Relaxed surfaces of MgTi2N3 (P-3m1)

Miller indices refer to the conventional cell with roughly a = 3.0 Å, c = 7.4 Å. A slab's termination, or an adsorbate's site, needn't be the most stable one. Unless it was free, the lattice is the bulk crystal's, which may come from another functional.

A (01-12) slab (5 Mg, 15 N and 10 Ti atoms), relaxed in PBEsol:
30
Lattice="2.9809 0 0 0 9.0414 0 0 0 23.298" pbc="T T F"
N 1.49 1.645 7.326
Mg 0 0.011 7.39
N 1.49 4.52 7.412
N 1.49 7.402 7.43
Ti 0 2.97 7.525
Ti 0 6.012 7.552
Mg 1.49 1.445 9.544
N 0 3.053 9.452
N 0 5.998 9.512
Ti 1.49 4.518 9.572
Ti 1.49 7.519 9.555
N 0 8.929 9.577
Mg 0 2.948 11.649
N 1.49 4.524 11.591
Ti 0 5.99 11.628
N 1.49 7.469 11.649
N 1.49 1.373 11.707
Ti 0 8.948 11.67
Ti 1.49 1.379 13.726
N 0 6.009 13.721
Ti 1.49 7.419 13.743
N 0 2.843 13.846
Mg 1.49 4.452 13.754
N 0 8.94 13.786
Ti 0 8.926 15.746
Ti 0 2.927 15.773
N 1.49 1.377 15.886
Mg 0 5.886 15.908
N 1.49 7.536 15.868
N 1.49 4.252 15.972

A (01-13) slab (12 Mg, 36 N and 24 Ti atoms), relaxed in PBEsol:
72
Lattice="2.9809 0 0 0 21.454 0 0 0 25.4173" pbc="T T F"
Mg 0 21.158 7.328
N 1.49 19.757 7.692
N 0 8.961 7.793
Ti 1.49 7.771 8.068
Ti 0 18.421 8.131
N 0 6.238 8.27
N 1.49 16.963 8.275
Ti 1.49 4.797 8.669
Ti 0 15.51 8.704
N 0 3.471 8.759
N 1.49 14.177 8.769
Mg 1.49 1.925 9.096
Mg 0 12.641 9.094
N 0 0.318 9.418
N 1.49 11.095 9.482
Ti 0 9.735 9.555
Ti 1.49 20.336 9.751
N 1.49 8.175 9.993
N 0 18.858 10.045
Ti 0 6.714 10.373
Ti 1.49 17.435 10.397
N 1.49 5.281 10.548
N 0 15.97 10.582
Mg 0 3.693 10.947
Mg 1.49 14.414 10.974
N 1.49 2.164 11.281
N 0 12.9 11.325
Ti 0 0.771 11.505
Ti 1.49 11.489 11.51
N 0 10.038 11.774
N 1.49 20.765 11.829
Ti 1.49 8.616 12.073
Ti 0 19.289 12.085
N 0 7.154 12.308
N 1.49 17.853 12.374
Mg 1.49 5.6 12.695
Mg 0 16.31 12.722
N 0 4.057 13.043
N 1.49 14.756 13.109
Ti 1.49 2.621 13.332
Ti 0 13.294 13.344
N 0 1.145 13.588
N 1.49 11.872 13.643
Ti 0 10.42 13.907
Ti 1.49 21.138 13.913
N 1.49 9.01 14.092
N 0 19.746 14.136
Mg 0 7.496 14.443
Mg 1.49 18.216 14.47
N 1.49 5.94 14.835
N 0 16.628 14.869
Ti 0 4.475 15.021
Ti 1.49 15.196 15.045
N 1.49 3.052 15.372
N 0 13.735 15.424
Ti 0 1.574 15.666
N 0 10.815 15.935
Ti 1.49 12.174 15.862
N 1.49 0.138 16
Mg 1.49 9.268 16.323
Mg 0 19.985 16.321
N 0 7.733 16.648
Ti 1.49 6.4 16.714
Ti 0 17.113 16.749
N 1.49 18.439 16.659
N 0 4.947 17.143
N 1.49 15.672 17.148
Ti 1.49 3.489 17.286
Ti 0 14.138 17.349
N 1.49 12.949 17.624
N 0 2.153 17.725
Mg 1.49 0.752 18.089

A (01-13) slab (6 Mg, 18 N and 12 Ti atoms), relaxed in PBEsol with the first 14 atoms held:
36
Lattice="2.9809 0 0 -1.4905 10.727 0 0 0 25.043" pbc="T T F"
Mg 0 0 10.548
N 0 9.176 10.922
Ti 1.49 7.768 11.149
N 0 6.295 11.441
Ti 1.49 4.823 11.734
N 0 3.414 11.96
Mg 1.49 1.864 12.334
N 0 0.313 12.709
Ti 0 9.631 12.935
N 1.49 8.159 13.227
Ti 0 6.687 13.52
N 1.49 5.278 13.746
Mg 0 3.728 14.121
N 1.49 2.177 14.495
N 0 5.221 7.437
Ti 1.49 4.034 7.706
N 0 2.494 7.901
Ti 1.49 1.063 8.288
N 1.49 10.446 8.369
Mg 0 8.906 8.723
N 1.49 7.342 9.131
Ti 0 5.987 9.201
N 1.49 4.441 9.64
Ti 0 2.974 9.988
N 1.49 1.538 10.179
Ti 0 0.724 14.676
N 0 10.03 15.018
Ti 1.49 8.541 15.287
N 0 7.114 15.627
Mg 1.49 5.516 15.939
N 0 3.964 16.291
Ti 1.49 2.642 16.375
N 0 1.179 16.796
Ti 0 10.45 16.935
N 1.49 9.119 17.37
Mg 0 7.714 17.714
